Relaxed structures from a DFT study of interstitial N at the coherent twin boundary on (112) in Ta (Im-3m)

They can include metastable forms and reference structures, such as a clean host or a free molecule. Learned potentials proposed many of the starting structures, and made any amorphous part.

A guest at one site (NTa156), relaxed in r2SCAN with the slip held:
157
Lattice="0 -9.348 0 8.5867 4.674 0 0 0 35.1495" pbc="T T T"
Ta 0.493 -7.017 0.642
Ta 3.356 -7.018 0.637
Ta 0.494 -2.341 0.642
Ta 3.357 -2.342 0.636
Ta 6.218 -2.344 0.642
Ta 6.219 2.33 0.641
Ta 2.399 -4.68 1.984
Ta 5.262 -4.681 1.989
Ta 8.123 -4.678 1.992
Ta 2.398 -0.003 1.987
Ta 5.261 -0.006 1.986
Ta 8.121 -0.007 1.989
Ta 1.432 -7.015 3.338
Ta 1.437 -2.335 3.331
Ta 4.298 -2.338 3.329
Ta 7.159 -2.342 3.346
Ta 4.296 2.329 3.326
Ta 7.159 2.331 3.339
Ta 0.462 -4.676 4.674
Ta 3.33 -4.677 4.676
Ta 6.192 -4.677 4.69
Ta 0.464 -0.001 4.692
Ta 3.325 0 4.682
Ta 6.191 -0.002 4.691
Ta 2.355 -7.011 6.042
Ta 2.357 -2.32 6.018
Ta 5.225 -2.335 6.033
Ta 5.208 2.338 6.029
Ta 8.076 2.33 6.041
Ta 8.084 -2.339 6.06
Ta 1.392 -4.667 7.281
Ta 4.258 -4.652 7.333
Ta 7.124 -4.671 7.335
Ta 1.392 0.014 7.35
Ta 4.259 0.014 7.329
Ta 7.119 -0.006 7.369
Ta 3.398 -6.982 8.737
Ta 0.506 -2.334 8.743
Ta 3.409 -2.28 8.719
Ta 6.235 2.327 8.745
Ta 6.243 -2.339 8.757
Ta 0.523 -6.958 8.856
Ta 2.009 -4.517 9.939
Ta 4.809 -4.676 10.079
Ta 7.613 -4.733 10.08
Ta 1.858 -0.002 10.117
Ta 4.691 0.025 10.11
Ta 7.57 0.023 10.163
N 0.628 -5.833 10.754
Ta 2.58 -6.968 11.446
Ta 2.733 -2.317 11.501
Ta 5.501 -2.332 11.514
Ta 5.575 2.315 11.488
Ta 8.462 2.328 11.51
Ta 8.203 -2.615 11.685
Ta 0.823 -4.745 12.725
Ta 3.687 -4.69 12.791
Ta 3.696 0.013 12.824
Ta 6.538 -4.734 12.862
Ta 0.87 -0.088 12.879
Ta 6.531 -0.014 12.854
Ta 1.821 -7.032 14.176
Ta 1.858 -2.37 14.187
Ta 4.688 -2.352 14.194
Ta 4.697 2.345 14.154
Ta 7.579 2.301 14.19
Ta 7.525 -2.363 14.294
Ta 2.827 -4.686 15.516
Ta 2.841 -0.002 15.533
Ta 5.699 0.011 15.539
Ta 8.567 -0.003 15.534
Ta 5.687 -4.687 15.557
Ta 8.565 4.645 15.568
Ta 0.976 -7.008 16.889
Ta 3.845 -7.003 16.869
Ta 0.98 -2.343 16.894
Ta 3.833 -2.336 16.879
Ta 6.693 -2.336 16.92
Ta 6.712 2.337 16.9
Ta 1.962 -4.67 18.231
Ta 4.826 -4.669 18.239
Ta 1.967 0.008 18.239
Ta 4.822 0.016 18.233
Ta 7.69 0.01 18.244
Ta 7.696 -4.673 18.25
Ta 0.078 -7 19.591
Ta 2.94 -6.998 19.58
Ta 0.077 -2.33 19.597
Ta 2.937 -2.327 19.582
Ta 5.798 -2.324 19.591
Ta 5.801 2.348 19.592
Ta 1.059 -4.662 20.938
Ta 3.919 -4.661 20.931
Ta 6.782 -4.661 20.942
Ta 1.058 0.012 20.938
Ta 3.918 0.015 20.932
Ta 6.782 0.014 20.938
Ta 2.031 -6.996 22.284
Ta 2.029 -2.323 22.284
Ta 4.891 -2.322 22.284
Ta 7.755 -2.321 22.29
Ta 4.891 2.353 22.286
Ta 7.753 2.351 22.292
Ta 0.14 -4.66 23.64
Ta 3.004 -4.659 23.635
Ta 5.865 -4.659 23.638
Ta 0.14 0.015 23.64
Ta 3.002 0.015 23.634
Ta 5.864 0.015 23.637
Ta 1.094 -6.997 24.946
Ta 3.955 -6.999 24.944
Ta 1.094 -2.325 24.945
Ta 3.956 -2.323 24.942
Ta 6.818 -2.324 24.945
Ta 6.817 2.349 24.947
Ta 1.941 -4.665 26.339
Ta 4.803 -4.664 26.337
Ta 7.666 -4.664 26.341
Ta 1.942 0.01 26.338
Ta 4.804 0.009 26.338
Ta 7.666 0.009 26.34
Ta 0.471 -7.007 27.688
Ta 3.334 -7.007 27.686
Ta 0.471 -2.333 27.687
Ta 3.334 -2.333 27.685
Ta 6.197 -2.333 27.686
Ta 6.196 2.342 27.687
Ta 2.457 -4.674 29.091
Ta 5.319 -4.674 29.091
Ta 8.181 -4.674 29.092
Ta 2.458 0 29.09
Ta 5.319 -0.001 29.091
Ta 8.181 0 29.092
Ta 1.5 -7.014 30.393
Ta 1.499 -2.34 30.393
Ta 4.361 -2.34 30.393
Ta 7.224 -2.34 30.395
Ta 4.362 2.334 30.393
Ta 7.224 2.334 30.394
Ta 0.525 -4.68 31.746
Ta 3.387 -4.679 31.744
Ta 6.249 -4.679 31.744
Ta 0.525 -0.004 31.745
Ta 3.388 -0.005 31.745
Ta 6.25 -0.005 31.744
Ta 2.417 -7.017 33.091
Ta 2.418 -2.342 33.092
Ta 5.28 -2.342 33.094
Ta 8.142 -2.343 33.096
Ta 5.281 2.331 33.092
Ta 8.143 2.332 33.096
Ta 1.452 -4.68 34.441
Ta 4.314 -4.681 34.44
Ta 7.175 -4.681 34.442
Ta 1.451 -0.005 34.439
Ta 4.315 -0.005 34.44
Ta 7.177 -0.007 34.441

A guest at one site (NTa156), relaxed in r2SCAN with the slip held:
157
Lattice="0 -9.348 0 8.5867 4.674 0 0 0 35.1495" pbc="T T T"
Ta 0.462 -7.013 0.645
Ta 3.324 -7.014 0.638
Ta 0.468 -2.34 0.639
Ta 3.326 -2.334 0.643
Ta 6.188 -2.337 0.644
Ta 6.191 2.329 0.64
Ta 2.405 -4.677 1.992
Ta 5.271 -4.681 1.979
Ta 8.135 -4.673 1.986
Ta 2.413 0.006 2.001
Ta 5.272 -0.005 1.985
Ta 8.129 -0.007 1.987
Ta 1.498 -2.34 3.331
Ta 4.363 -2.33 3.343
Ta 7.224 -2.335 3.349
Ta 4.338 2.332 3.325
Ta 7.213 2.322 3.321
Ta 1.482 -7.008 3.352
Ta 6.289 -4.687 4.627
Ta 0.583 -4.67 4.676
Ta 3.438 -4.671 4.675
Ta 0.589 -0.013 4.68
Ta 3.448 0.006 4.711
Ta 6.304 -0.013 4.683
Ta 2.53 -2.33 6.025
Ta 5.4 -2.345 6.042
Ta 5.363 2.333 6.026
Ta 8.249 2.304 6.005
Ta 2.553 -6.983 6.055
Ta 8.294 -2.369 6.13
Ta 7.189 -4.832 7.243
Ta 1.604 -4.59 7.34
Ta 4.411 -4.642 7.351
Ta 1.567 0.024 7.389
Ta 4.482 -0.001 7.365
Ta 7.323 0.023 7.35
N 8.579 -3.453 8.055
Ta 6.627 -2.339 8.719
Ta 3.745 -6.975 8.798
Ta 0.763 -2.301 8.759
Ta 3.657 -2.297 8.759
Ta 6.512 2.335 8.783
Ta 1.022 -6.728 8.981
Ta 8.03 -4.593 10.023
Ta 5.136 -4.636 10.1
Ta 5.087 -0.006 10.118
Ta 7.915 0.054 10.122
Ta 2.269 -4.528 10.161
Ta 2.304 0.046 10.153
Ta 3.039 -6.948 11.539
Ta 0.148 -2.293 11.523
Ta 3.027 -2.293 11.544
Ta 5.898 -2.319 11.491
Ta 5.886 2.355 11.53
Ta 0.171 -6.96 11.578
Ta 6.82 -4.652 12.809
Ta 3.961 -4.648 12.841
Ta 1.08 0.025 12.836
Ta 3.933 0.012 12.846
Ta 6.797 0.01 12.827
Ta 1.081 -4.625 12.856
Ta 2.004 -6.996 14.203
Ta 1.999 -2.323 14.198
Ta 4.873 -2.331 14.188
Ta 7.731 -2.325 14.2
Ta 4.863 2.345 14.182
Ta 7.721 2.352 14.181
Ta 0.059 -4.662 15.539
Ta 2.922 -4.668 15.547
Ta 5.782 -4.676 15.528
Ta 0.054 0.003 15.535
Ta 2.916 -0.004 15.548
Ta 5.778 -0.002 15.528
Ta 0.975 -7.014 16.887
Ta 3.837 -7.019 16.883
Ta 0.973 -2.339 16.887
Ta 3.838 -2.344 16.89
Ta 6.698 -2.344 16.882
Ta 6.698 2.331 16.877
Ta 1.896 -4.683 18.239
Ta 4.758 -4.688 18.232
Ta 7.619 -4.685 18.23
Ta 1.895 -0.011 18.236
Ta 4.758 -0.014 18.231
Ta 7.621 -0.009 18.23
Ta 2.818 -7.028 19.582
Ta 2.821 -2.353 19.585
Ta 5.683 -2.354 19.58
Ta 8.544 -2.352 19.579
Ta 5.68 2.319 19.579
Ta 8.543 2.322 19.584
Ta 0.887 -4.693 20.932
Ta 3.749 -4.694 20.931
Ta 6.611 -4.694 20.927
Ta 0.886 -0.02 20.931
Ta 3.75 -0.02 20.931
Ta 6.612 -0.019 20.927
Ta 1.828 -7.033 22.277
Ta 1.829 -2.359 22.278
Ta 4.691 -2.359 22.278
Ta 7.552 -2.359 22.275
Ta 4.69 2.315 22.278
Ta 7.552 2.316 22.276
Ta 2.779 -4.697 23.631
Ta 5.642 -4.697 23.629
Ta 8.505 -4.696 23.63
Ta 2.78 -0.022 23.631
Ta 5.642 -0.022 23.63
Ta 8.504 -0.022 23.63
Ta 0.859 -7.031 24.937
Ta 3.722 -7.032 24.939
Ta 0.86 -2.359 24.937
Ta 3.722 -2.358 24.938
Ta 6.584 -2.358 24.936
Ta 6.584 2.316 24.937
Ta 1.709 -4.693 26.339
Ta 4.572 -4.692 26.339
Ta 7.432 -4.692 26.337
Ta 1.707 -0.018 26.338
Ta 4.571 -0.018 26.338
Ta 7.433 -0.018 26.337
Ta 0.273 -7.025 27.685
Ta 3.134 -7.025 27.686
Ta 0.273 -2.351 27.685
Ta 3.136 -2.352 27.687
Ta 5.998 -2.351 27.686
Ta 5.996 2.323 27.685
Ta 2.285 -4.685 29.089
Ta 5.147 -4.685 29.089
Ta 8.009 -4.685 29.087
Ta 2.284 -0.012 29.087
Ta 5.146 -0.012 29.087
Ta 8.009 -0.011 29.087
Ta 1.343 -7.02 30.394
Ta 4.205 -7.02 30.394
Ta 1.341 -2.346 30.394
Ta 4.204 -2.345 30.395
Ta 7.066 -2.346 30.393
Ta 7.066 2.329 30.393
Ta 0.39 -4.681 31.747
Ta 3.253 -4.681 31.749
Ta 6.116 -4.68 31.746
Ta 0.39 -0.006 31.747
Ta 3.252 -0.006 31.747
Ta 6.114 -0.007 31.744
Ta 2.311 -7.016 33.095
Ta 2.312 -2.341 33.095
Ta 5.173 -2.342 33.096
Ta 8.037 -2.343 33.094
Ta 5.176 2.332 33.094
Ta 8.038 2.331 33.093
Ta 1.383 -4.677 34.444
Ta 4.244 -4.678 34.445
Ta 7.106 -4.678 34.443
Ta 1.382 -0.001 34.446
Ta 4.244 -0.004 34.442
Ta 7.105 -0.006 34.438

A guest at one site (NTa156), relaxed in r2SCAN with the slip held:
157
Lattice="0 -9.348 0 8.5867 4.674 0 0 0 35.1495" pbc="T T T"
Ta 0.512 -6.985 0.626
Ta 3.374 -6.98 0.633
Ta 0.51 -2.304 0.624
Ta 3.374 -2.304 0.63
Ta 6.236 -2.309 0.633
Ta 6.235 2.37 0.632
Ta 2.411 -4.671 1.977
Ta 5.27 -4.671 1.992
Ta 8.134 -4.675 1.977
Ta 2.402 0.003 1.974
Ta 5.267 0.009 1.975
Ta 8.131 0.002 1.971
Ta 1.436 -7.052 3.321
Ta 1.433 -2.362 3.317
Ta 4.296 -2.362 3.336
Ta 7.155 -2.373 3.32
Ta 4.302 2.308 3.338
Ta 7.154 2.308 3.324
Ta 0.441 -4.745 4.634
Ta 6.167 -0.057 4.649
Ta 3.307 -4.739 4.683
Ta 6.174 -4.741 4.696
Ta 0.448 -0.08 4.675
Ta 3.315 -0.063 4.683
Ta 2.337 -7.145 6.022
Ta 8.042 -2.471 5.98
Ta 2.339 -2.416 6.013
Ta 5.191 -2.416 6.033
Ta 5.192 2.228 6.046
Ta 8.044 2.215 6.034
Ta 1.441 -4.814 7.208
Ta 4.241 -4.793 7.348
Ta 7.076 -4.813 7.361
Ta 1.347 -0.171 7.351
Ta 4.203 -0.123 7.369
Ta 7.094 -0.14 7.351
Ta 0.406 -7.217 8.735
Ta 3.283 -2.487 8.748
Ta 3.297 -7.143 8.75
Ta 0.412 -2.547 8.758
Ta 6.091 -2.502 8.764
N 8.575 -0.529 8.758
Ta 6.142 2.184 8.777
Ta 1.824 -4.826 10.089
Ta 4.739 -4.796 10.112
Ta 7.607 -4.839 10.116
Ta 1.867 -0.164 10.115
Ta 4.662 -0.125 10.142
Ta 7.445 -0.152 10.361
Ta 2.745 -7.111 11.502
Ta 2.742 -2.469 11.509
Ta 5.608 -2.445 11.544
Ta 5.606 2.229 11.543
Ta 8.467 2.219 11.547
Ta 8.475 -2.503 11.58
Ta 0.876 -4.764 12.829
Ta 3.742 -4.752 12.809
Ta 6.603 -4.759 12.85
Ta 0.878 -0.097 12.847
Ta 3.712 -0.079 12.843
Ta 6.557 -0.078 12.954
Ta 1.873 -7.062 14.184
Ta 1.87 -2.392 14.19
Ta 4.728 -2.399 14.196
Ta 7.598 -2.406 14.23
Ta 4.73 2.303 14.195
Ta 7.594 2.294 14.224
Ta 2.865 -4.698 15.531
Ta 2.853 -0.024 15.542
Ta 0.003 -4.7 15.557
Ta 5.723 -4.7 15.561
Ta -0.001 -0.03 15.56
Ta 5.716 -0.021 15.572
Ta 0.986 -7.013 16.899
Ta 3.844 -7.007 16.891
Ta 0.984 -2.338 16.901
Ta 3.845 -2.34 16.891
Ta 6.712 -2.343 16.907
Ta 6.71 2.338 16.911
Ta 1.954 -4.653 18.239
Ta 4.815 -4.653 18.25
Ta 1.956 0.021 18.242
Ta 4.814 0.022 18.249
Ta 7.68 -4.655 18.256
Ta 7.681 0.019 18.254
Ta 0.062 -6.972 19.599
Ta 2.922 -6.97 19.588
Ta 0.061 -2.298 19.6
Ta 2.924 -2.298 19.587
Ta 5.786 -2.298 19.595
Ta 5.784 2.377 19.599
Ta 1.036 -4.62 20.941
Ta 3.897 -4.618 20.939
Ta 6.759 -4.619 20.946
Ta 1.034 0.055 20.941
Ta 3.896 0.056 20.938
Ta 6.759 0.055 20.942
Ta 2.004 -6.944 22.287
Ta 2.005 -2.269 22.287
Ta 4.867 -2.27 22.289
Ta 7.729 -2.27 22.292
Ta 4.866 2.405 22.29
Ta 7.729 2.404 22.293
Ta 0.116 -9.271 23.64
Ta 0.117 -4.597 23.639
Ta 2.978 -4.597 23.638
Ta 5.84 -4.597 23.641
Ta 2.978 0.077 23.636
Ta 5.841 0.076 23.64
Ta 1.071 -6.928 24.944
Ta 3.933 -6.929 24.942
Ta 1.072 -2.254 24.943
Ta 3.933 -2.252 24.942
Ta 6.795 -2.254 24.945
Ta 6.795 2.421 24.945
Ta 1.926 -4.586 26.342
Ta 4.787 -4.585 26.341
Ta 7.65 -4.586 26.343
Ta 1.927 0.089 26.341
Ta 4.79 0.089 26.342
Ta 7.651 0.088 26.34
Ta 0.486 -6.918 27.686
Ta 3.348 -6.918 27.686
Ta 0.486 -2.245 27.686
Ta 3.349 -2.244 27.687
Ta 6.211 -2.245 27.687
Ta 6.211 2.43 27.687
Ta 2.485 -4.58 29.086
Ta 5.348 -4.58 29.086
Ta 8.21 -4.58 29.086
Ta 2.486 0.093 29.086
Ta 5.346 0.093 29.088
Ta 8.21 0.093 29.085
Ta 1.53 -6.92 30.388
Ta 4.392 -6.92 30.389
Ta 1.53 -2.247 30.389
Ta 4.392 -2.247 30.391
Ta 7.253 -2.247 30.39
Ta 7.253 2.428 30.388
Ta 0.556 -4.592 31.74
Ta 3.417 -4.592 31.739
Ta 6.278 -4.591 31.739
Ta 0.554 0.083 31.736
Ta 3.417 0.083 31.74
Ta 6.28 0.083 31.739
Ta 2.447 -6.941 33.087
Ta 2.447 -2.268 33.086
Ta 5.309 -2.266 33.09
Ta 8.172 -2.268 33.085
Ta 5.308 2.407 33.088
Ta 8.171 2.408 33.082
Ta 1.48 -4.622 34.436
Ta 4.34 -4.62 34.438
Ta 7.202 -4.623 34.433
Ta 1.479 0.052 34.428
Ta 4.339 0.055 34.436
Ta 7.202 0.053 34.434

A guest at one site (NTa156), relaxed in r2SCAN with the slip held:
157
Lattice="0 -9.348 0 8.5867 4.674 0 0 0 35.1495" pbc="T T T"
Ta 0.477 -7.028 0.639
Ta 3.32 -7.019 0.64
Ta 0.462 -2.373 0.621
Ta 3.335 -2.351 0.625
Ta 6.204 -2.347 0.638
Ta 6.175 2.315 0.622
Ta 8.133 -4.7 1.921
Ta 2.423 -4.673 1.97
Ta 5.28 -4.673 1.969
Ta 2.434 -0.016 1.972
Ta 5.299 -0.004 2.002
Ta 8.154 -0.031 1.982
Ta 1.52 -2.38 3.298
Ta 7.273 -2.356 3.334
Ta 4.398 -2.316 3.318
Ta 7.231 2.319 3.321
Ta 4.409 2.373 3.324
Ta 1.564 -7.042 3.422
Ta 0.455 -0.169 4.552
Ta 0.61 -4.654 4.693
Ta 3.492 -4.563 4.66
Ta 6.286 -4.645 4.676
Ta 6.357 -0.014 4.691
Ta 3.46 0.056 4.701
N 1.809 -8.126 5.321
Ta 8.373 -2.357 6.013
Ta 2.512 -2.286 6.041
Ta 5.392 -2.287 6.032
Ta 8.226 2.323 6.061
Ta 5.472 2.378 6.056
Ta 2.788 -6.684 6.232
Ta 7.324 -4.632 7.349
Ta 1.598 0.108 7.26
Ta 1.547 -4.552 7.422
Ta 4.462 -4.573 7.394
Ta 7.297 0.006 7.362
Ta 4.463 0.051 7.381
Ta 0.717 -6.966 8.781
Ta 0.696 -2.279 8.783
Ta 3.542 -2.26 8.781
Ta 6.424 -2.297 8.752
Ta 6.454 2.381 8.793
Ta 3.608 -6.944 8.878
Ta 7.821 -4.633 10.122
Ta 2.091 0.043 10.115
Ta 4.973 0.028 10.135
Ta 7.84 0.03 10.122
Ta 2.118 -4.616 10.156
Ta 4.975 -4.622 10.156
Ta 0.076 -6.983 11.527
Ta 0.077 -2.306 11.526
Ta 2.937 -2.295 11.536
Ta 5.8 -2.307 11.531
Ta 5.805 2.363 11.528
Ta 2.939 -6.994 11.552
Ta 1.017 -4.65 12.843
Ta 6.742 -4.654 12.841
Ta 1.019 0.02 12.835
Ta 3.887 0.017 12.845
Ta 6.747 0.018 12.838
Ta 3.88 -4.651 12.852
Ta 1.972 -6.999 14.195
Ta 1.966 -2.32 14.195
Ta 4.831 -2.323 14.197
Ta 7.697 -2.323 14.188
Ta 4.835 2.348 14.195
Ta 7.694 2.351 14.186
Ta 0.048 -4.665 15.538
Ta 2.911 -4.665 15.544
Ta 5.774 -4.665 15.54
Ta 0.05 0.008 15.535
Ta 2.913 0.007 15.543
Ta 5.775 0.006 15.542
Ta 0.988 -7.009 16.886
Ta 3.851 -7.01 16.89
Ta 0.988 -2.335 16.888
Ta 3.851 -2.335 16.891
Ta 6.714 -2.335 16.888
Ta 6.713 2.34 16.886
Ta 1.924 -4.678 18.235
Ta 4.787 -4.678 18.236
Ta 7.648 -4.679 18.234
Ta 1.924 -0.005 18.235
Ta 4.786 -0.004 18.237
Ta 7.648 -0.003 18.233
Ta 2.859 -7.021 19.583
Ta 2.859 -2.347 19.585
Ta 5.723 -2.346 19.583
Ta 8.584 -2.347 19.581
Ta 5.721 2.328 19.583
Ta 8.583 2.328 19.582
Ta 0.937 -4.688 20.929
Ta 3.799 -4.688 20.931
Ta 6.662 -4.687 20.93
Ta 0.937 -0.014 20.93
Ta 3.8 -0.014 20.932
Ta 6.662 -0.014 20.93
Ta 1.882 -7.029 22.277
Ta 1.883 -2.355 22.277
Ta 4.745 -2.355 22.277
Ta 7.607 -2.354 22.276
Ta 4.744 2.32 22.278
Ta 7.606 2.32 22.277
Ta 2.836 -4.695 23.63
Ta 5.698 -4.695 23.63
Ta 2.836 -0.021 23.629
Ta 5.698 -0.021 23.629
Ta 8.56 -0.021 23.628
Ta 8.56 4.653 23.629
Ta 0.915 -7.035 24.938
Ta 3.777 -7.034 24.939
Ta 0.915 -2.36 24.938
Ta 3.778 -2.36 24.939
Ta 6.64 -2.361 24.938
Ta 6.64 2.314 24.939
Ta 1.753 -4.7 26.333
Ta 4.616 -4.7 26.334
Ta 7.479 -4.699 26.333
Ta 1.754 -0.026 26.333
Ta 4.617 -0.025 26.333
Ta 7.478 -0.026 26.332
Ta 0.285 -7.039 27.679
Ta 3.148 -7.039 27.68
Ta 0.284 -2.364 27.679
Ta 3.146 -2.364 27.679
Ta 6.009 -2.365 27.681
Ta 6.009 2.31 27.679
Ta 2.283 -4.703 29.085
Ta 5.147 -4.703 29.086
Ta 8.01 -4.704 29.087
Ta 2.284 -0.027 29.085
Ta 5.146 -0.028 29.085
Ta 8.008 -0.031 29.083
Ta 1.338 -7.041 30.387
Ta 4.201 -7.04 30.389
Ta 1.34 -2.366 30.387
Ta 4.202 -2.365 30.388
Ta 7.063 -2.367 30.39
Ta 7.065 2.306 30.389
Ta 0.383 -4.705 31.737
Ta 3.247 -4.701 31.741
Ta 6.11 -4.703 31.741
Ta 0.386 -0.029 31.741
Ta 3.248 -0.027 31.743
Ta 6.108 -0.03 31.739
Ta 2.305 -7.035 33.089
Ta 2.31 -2.363 33.084
Ta 5.17 -2.358 33.087
Ta 8.031 -2.364 33.09
Ta 5.168 2.311 33.081
Ta 8.032 2.304 33.088
Ta 1.379 -4.7 34.433
Ta 4.24 -4.695 34.434
Ta 7.106 -4.704 34.429
Ta 1.387 -0.022 34.433
Ta 4.25 -0.014 34.444
Ta 7.109 -0.028 34.432

A guest at one site (NTa156), relaxed in r2SCAN with the slip held:
157
Lattice="0 -9.348 0 8.5867 4.674 0 0 0 35.1495" pbc="T T T"
Ta 0.435 -6.865 0.524
Ta 3.44 -2.452 0.602
Ta 0.555 -2.353 0.646
Ta 6.247 -2.353 0.63
Ta 6.311 2.368 0.647
Ta 3.427 -7.046 0.651
N 1.866 -8.277 1.266
Ta 2.467 -4.727 1.989
Ta 5.356 -4.712 1.978
Ta 8.339 -4.652 1.964
Ta 5.452 -0.033 2.011
Ta 8.191 0.012 2.003
Ta 2.773 -0.37 2.198
Ta 1.548 -7.129 3.233
Ta 7.269 -2.368 3.331
Ta 1.47 -2.467 3.414
Ta 4.406 -2.44 3.391
Ta 4.41 2.297 3.374
Ta 7.231 2.339 3.353
Ta 0.516 -4.729 4.717
Ta 3.374 -4.735 4.713
Ta 6.251 -4.685 4.688
Ta 0.546 -0.04 4.713
Ta 6.272 -0.028 4.728
Ta 3.438 -0.051 4.823
Ta 2.4 -7.034 6.06
Ta 2.397 -2.384 6.093
Ta 5.276 -2.364 6.088
Ta 8.135 -2.362 6.052
Ta 5.266 2.334 6.07
Ta 8.119 2.325 6.066
Ta 1.426 -4.695 7.383
Ta 4.28 -4.693 7.387
Ta 7.147 -4.678 7.362
Ta 1.432 -0.015 7.378
Ta 4.307 -0.014 7.404
Ta 7.164 -0.012 7.372
Ta 0.559 -7.025 8.769
Ta 3.421 -7.022 8.778
Ta 3.412 -2.358 8.784
Ta 6.282 -2.351 8.779
Ta 0.558 -2.347 8.777
Ta 6.289 2.335 8.774
Ta 2.018 -4.693 10.127
Ta 4.878 -4.689 10.13
Ta 7.739 -4.686 10.122
Ta 2.016 -0.012 10.127
Ta 4.88 -0.013 10.131
Ta 7.743 -0.016 10.118
Ta 0.025 -7.028 11.526
Ta 2.888 -7.025 11.532
Ta 0.024 -2.352 11.527
Ta 2.887 -2.353 11.533
Ta 5.749 -2.355 11.531
Ta 5.751 2.323 11.528
Ta 0.975 -4.69 12.833
Ta 3.837 -4.689 12.837
Ta 6.701 -4.69 12.833
Ta 0.976 -0.015 12.833
Ta 3.838 -0.014 12.835
Ta 6.7 -0.015 12.829
Ta 1.942 -7.023 14.186
Ta 1.941 -2.351 14.186
Ta 4.804 -2.35 14.186
Ta 7.666 -2.35 14.184
Ta 4.804 2.324 14.186
Ta 7.666 2.323 14.183
Ta 0.04 -4.685 15.532
Ta 2.902 -4.685 15.535
Ta 5.764 -4.684 15.534
Ta 0.04 -0.011 15.532
Ta 2.902 -0.01 15.533
Ta 5.764 -0.011 15.533
Ta 0.992 -7.019 16.88
Ta 3.854 -7.019 16.881
Ta 0.992 -2.345 16.88
Ta 3.854 -2.345 16.882
Ta 6.716 -2.345 16.881
Ta 6.716 2.329 16.88
Ta 1.938 -4.679 18.23
Ta 4.8 -4.679 18.23
Ta 7.662 -4.679 18.229
Ta 1.938 -0.004 18.229
Ta 4.799 -0.005 18.229
Ta 7.662 -0.005 18.229
Ta 0.021 -7.011 19.577
Ta 2.883 -7.012 19.578
Ta 0.02 -2.337 19.576
Ta 2.883 -2.337 19.577
Ta 5.745 -2.338 19.577
Ta 5.745 2.336 19.577
Ta 0.969 -4.67 20.924
Ta 3.831 -4.67 20.925
Ta 6.693 -4.67 20.925
Ta 0.969 0.004 20.925
Ta 3.831 0.004 20.925
Ta 6.694 0.004 20.924
Ta 1.918 -7.002 22.272
Ta 1.918 -2.328 22.272
Ta 4.781 -2.328 22.272
Ta 7.643 -2.328 22.272
Ta 4.78 2.346 22.272
Ta 7.642 2.346 22.272
Ta 0.013 -9.333 23.624
Ta 0.012 -4.658 23.625
Ta 2.875 -4.658 23.625
Ta 5.737 -4.659 23.624
Ta 2.875 0.015 23.625
Ta 5.737 0.015 23.624
Ta 0.956 -6.988 24.934
Ta 3.817 -6.987 24.933
Ta 0.956 -2.313 24.933
Ta 3.819 -2.314 24.933
Ta 6.681 -2.314 24.933
Ta 6.68 2.36 24.933
Ta 1.793 -4.642 26.327
Ta 4.655 -4.644 26.328
Ta 7.516 -4.643 26.329
Ta 1.79 0.032 26.328
Ta 4.65 0.032 26.328
Ta 7.515 0.032 26.329
Ta 0.316 -6.97 27.675
Ta 3.178 -6.971 27.677
Ta 0.315 -2.293 27.672
Ta 3.179 -2.295 27.675
Ta 6.041 -2.295 27.674
Ta 6.039 2.379 27.673
Ta 2.323 -4.628 29.078
Ta 5.184 -4.628 29.082
Ta 8.047 -4.626 29.086
Ta 2.321 0.045 29.085
Ta 5.185 0.048 29.077
Ta 8.047 0.053 29.083
Ta 1.383 -6.965 30.382
Ta 4.248 -6.968 30.39
Ta 1.377 -2.286 30.382
Ta 4.241 -2.289 30.38
Ta 7.106 -2.282 30.378
Ta 7.106 2.39 30.382
Ta 0.432 -4.616 31.726
Ta 3.305 -4.634 31.727
Ta 6.175 -4.635 31.74
Ta 0.449 0.042 31.745
Ta 3.293 0.034 31.743
Ta 6.148 0.049 31.725
Ta 8.095 -2.289 33.035
Ta 2.391 -6.974 33.075
Ta 2.377 -2.32 33.069
Ta 5.239 -2.313 33.069
Ta 5.253 2.367 33.103
Ta 8.105 2.386 33.081
Ta 4.344 -4.671 34.417
Ta 1.459 -4.625 34.402
Ta 7.227 -4.637 34.437
Ta 4.369 -0.027 34.426
Ta 7.176 0.032 34.425
Ta 1.523 0.035 34.52
